Relaxed crystal structures

Li4Si3(BF4)4F12 (I-43m), relaxed in r2SCAN:
{"group": "I-43m", "cell": {"a": 10.237}, "sites": [["Li", "8c", 0.1592, 0.1592, 0.1592], ["B", "8c", 0.8446, 0.8446, 0.8446], ["Si", "6b", 0, 0.5, 0.5], ["F", "8c", 0.7656, 0.7656, 0.7656], ["F", "24g", 0.1817, 0.1817, 0.9762], ["F", "24g", 0.0891, 0.0891, 0.4143]]}

Mg2Si3(BF4)4F12 (P3), relaxed in r2SCAN:
{"group": "P3", "cell": {"a": 4.948, "c": 24.37}, "sites": [["Mg", "1a", 0, 0, 0.0024], ["Mg", "1a", 0, 0, 0.5523], ["B", "1b", "1/3", "2/3", 0.0708], ["B", "1c", "2/3", "1/3", 0.9343], ["B", "1b", "1/3", "2/3", 0.6204], ["B", "1c", "2/3", "1/3", 0.4841], ["Si", "1c", "2/3", "1/3", 0.2039], ["Si", "1b", "1/3", "2/3", 0.3508], ["Si", "1b", "1/3", "2/3", 0.8015], ["F", "1b", "1/3", "2/3", 0.1256], ["F", "1c", "2/3", "1/3", 0.8796], ["F", "1b", "1/3", "2/3", 0.675], ["F", "1c", "2/3", "1/3", 0.4294], ["F", "1c", "2/3", "1/3", 0.1396], ["F", "1b", "1/3", "2/3", 0.4152], ["F", "1b", "1/3", "2/3", 0.8659], ["F", "3d", 0.2586, 0.37, 0.0488], ["F", "3d", 0.7408, 0.6297, 0.9564], ["F", "3d", 0.2638, 0.3713, 0.5983], ["F", "3d", 0.7399, 0.6296, 0.5062], ["F", "3d", 0.366, 0.3281, 0.2247], ["F", "3d", 0.6343, 0.672, 0.3303], ["F", "3d", 0.6367, 0.6771, 0.781]]}

Li4Si3(BF4)4F12 (R3), relaxed in r2SCAN:
{"group": "R3", "cell": {"a": 5.264, "c": 72.13}, "sites": [["Li", "3a", 0, 0, 0.6877], ["Li", "3a", 0, 0, 0.3102], ["Li", "3a", 0, 0, 0.5475], ["Li", "3a", 0, 0, 0.1682], ["B", "3a", 0, 0, 0.3551], ["B", "3a", 0, 0, 0.642], ["B", "3a", 0, 0, 0.2136], ["B", "3a", 0, 0, 0.5021], ["Si", "3a", 0, 0, 0.0709], ["Si", "3a", 0, 0, 0.7866], ["Si", "3a", 0, 0, 0.9287], ["F", "3a", 0, 0, 0.3356], ["F", "3a", 0, 0, 0.6615], ["F", "3a", 0, 0, 0.1941], ["F", "3a", 0, 0, 0.5215], ["F", "3a", 0, 0, 0.0926], ["F", "3a", 0, 0, 0.7649], ["F", "3a", 0, 0, 0.9503], ["F", "9b", 0.4074, 0.4607, 0.028], ["F", "9b", 0.5216, 0.4764, 0.9688], ["F", "9b", 0.3971, 0.4536, 0.8866], ["F", "9b", 0.6012, 0.5452, 0.829], ["F", "9b", 0.2792, -0.0016, 0.0638], ["F", "9b", 0.7178, -0.004, 0.7936], ["F", "9b", 0.2886, 0.0178, 0.9216]]}

Si(BF4)2F2 (I-4m2), relaxed in r2SCAN:
{"group": "I-4m2", "cell": {"a": 5.808, "c": 11.741}, "sites": [["Si", "2a", 0, 0, 0], ["B", "4f", 0, 0.5, 0.0842], ["F", "4e", 0, 0, 0.135], ["F", "8i", 0.301, 0, 0.6382], ["F", "8i", 0.3051, 0, 0.0038]]}

Mg3Si4(BF4)6F16 (P-3), relaxed in r2SCAN:
{"group": "P-3", "cell": {"a": 4.987, "c": 32.637}, "sites": [["Mg", "1a", 0, 0, 0], ["Mg", "2c", 0, 0, 0.4075], ["B", "2d", "1/3", "2/3", 0.0507], ["B", "2d", "2/3", "1/3", 0.3567], ["B", "2d", "1/3", "2/3", 0.4585], ["Si", "2d", "2/3", "1/3", 0.1491], ["Si", "2d", "1/3", "2/3", 0.2585], ["F", "2d", "1/3", "2/3", 0.0916], ["F", "2d", "2/3", "1/3", 0.3158], ["F", "2d", "1/3", "2/3", 0.4996], ["F", "2d", "2/3", "1/3", 0.101], ["F", "2d", "1/3", "2/3", 0.3066], ["F", "6g", 0.2515, 0.3702, 0.0344], ["F", "6g", 0.7507, 0.6302, 0.3731], ["F", "6g", 0.2429, 0.3686, 0.4422], ["F", "6g", 0.3674, 0.3264, 0.1645], ["F", "6g", 0.6327, 0.6738, 0.2431]]}

Mg2Si2(BF4)3F9 (P3), relaxed in r2SCAN:
{"group": "P3", "cell": {"a": 4.756, "c": 17.197}, "sites": [["Mg", "1b", "1/3", "2/3", 0.1243], ["Mg", "1c", "2/3", "1/3", 0.872], ["Si", "1a", 0, 0, -0.0019], ["Si", "1a", 0, 0, 0.5182], ["B", "1c", "2/3", "1/3", 0.222], ["B", "1b", "1/3", "2/3", 0.7734], ["B", "1b", "1/3", "2/3", 0.4093], ["F", "1c", "2/3", "1/3", 0.2995], ["F", "1b", "1/3", "2/3", 0.6964], ["F", "1b", "1/3", "2/3", 0.3321], ["F", "3d", 0.2677, 0.3059, 0.0553], ["F", "3d", 0.7322, 0.6941, 0.941], ["F", "3d", 0.4096, 0.0391, 0.1903], ["F", "3d", 0.5888, 0.9625, 0.8054], ["F", "3d", 0.2503, 0.3471, 0.4379], ["F", "3d", 0.7323, 0.6736, 0.5543]]}

Mg3Si4(BF4)6F16 (P-3), relaxed in r2SCAN:
{"group": "P-3", "cell": {"a": 5.072, "c": 31.684}, "sites": [["Mg", "1a", 0, 0, 0], ["Mg", "2c", 0, 0, 0.1813], ["B", "2d", "1/3", "2/3", 0.0525], ["B", "2d", "2/3", "1/3", 0.129], ["B", "2d", "1/3", "2/3", 0.2335], ["Si", "2d", "2/3", "1/3", 0.3313], ["Si", "2d", "1/3", "2/3", 0.4434], ["F", "2d", "1/3", "2/3", 0.0949], ["F", "2d", "2/3", "1/3", 0.0865], ["F", "2d", "1/3", "2/3", 0.2757], ["F", "2d", "2/3", "1/3", 0.2817], ["F", "2d", "1/3", "2/3", 0.4928], ["F", "6g", 0.1828, 0.3664, 0.0359], ["F", "6g", 0.7926, 0.6326, 0.1455], ["F", "6g", 0.2164, 0.3681, 0.2167], ["F", "6g", 0.3688, 0.319, 0.3471], ["F", "6g", 0.6255, 0.6688, 0.4276]]}

Mg3Si4(BF4)6F16 (C2), relaxed in r2SCAN:
{"group": "C2", "cell": {"a": 8.623, "b": 5.024, "c": 34.44, "beta": 101.17}, "sites": [["Mg", "2a", 0, -0.002, 0], ["Mg", "4c", 0.1204, -0.0017, 0.1757], ["B", "4c", 0.715, -0.0019, 0.0492], ["B", "4c", 0.4169, -0.0018, 0.1264], ["B", "4c", 0.8235, -0.0018, 0.2243], ["Si", "4c", 0.7225, 0.3504, 0.3293], ["Si", "4c", 0.7256, 0.8695, 0.4424], ["F", "4c", 0.7166, -0.0016, 0.0882], ["F", "4c", 0.8701, -0.0023, 0.0411], ["F", "4c", 0.136, 0.2716, 0.0299], ["F", "4c", 0.1363, 0.7244, 0.0298], ["F", "4c", 0.3851, -0.0031, 0.0867], ["F", "4c", 0.2798, -0.0566, 0.1424], ["F", "4c", 1.0316, 0.3033, 0.1422], ["F", "4c", 0.9758, 0.7491, 0.1418], ["F", "4c", 0.8539, 0, 0.2637], ["F", "4c", 0.9593, 0.0663, 0.2083], ["F", "4c", 0.2721, 0.2432, 0.2086], ["F", "4c", 0.2026, 0.6839, 0.2082], ["F", "4c", 0.7222, 0.4927, 0.2889], ["F", "4c", 0.7134, 0.5665, 0.3614], ["F", "4c", 0.5761, 0.1616, 0.3241], ["F", "4c", 0.8774, 0.1862, 0.342], ["F", "4c", 0.7065, 0.0634, 0.4063], ["F", "4c", 0.744, 0.0414, 0.4809], ["F", "4c", 0.576, 0.6892, 0.4385], ["F", "4c", 0.8757, 0.6931, 0.4442]]}
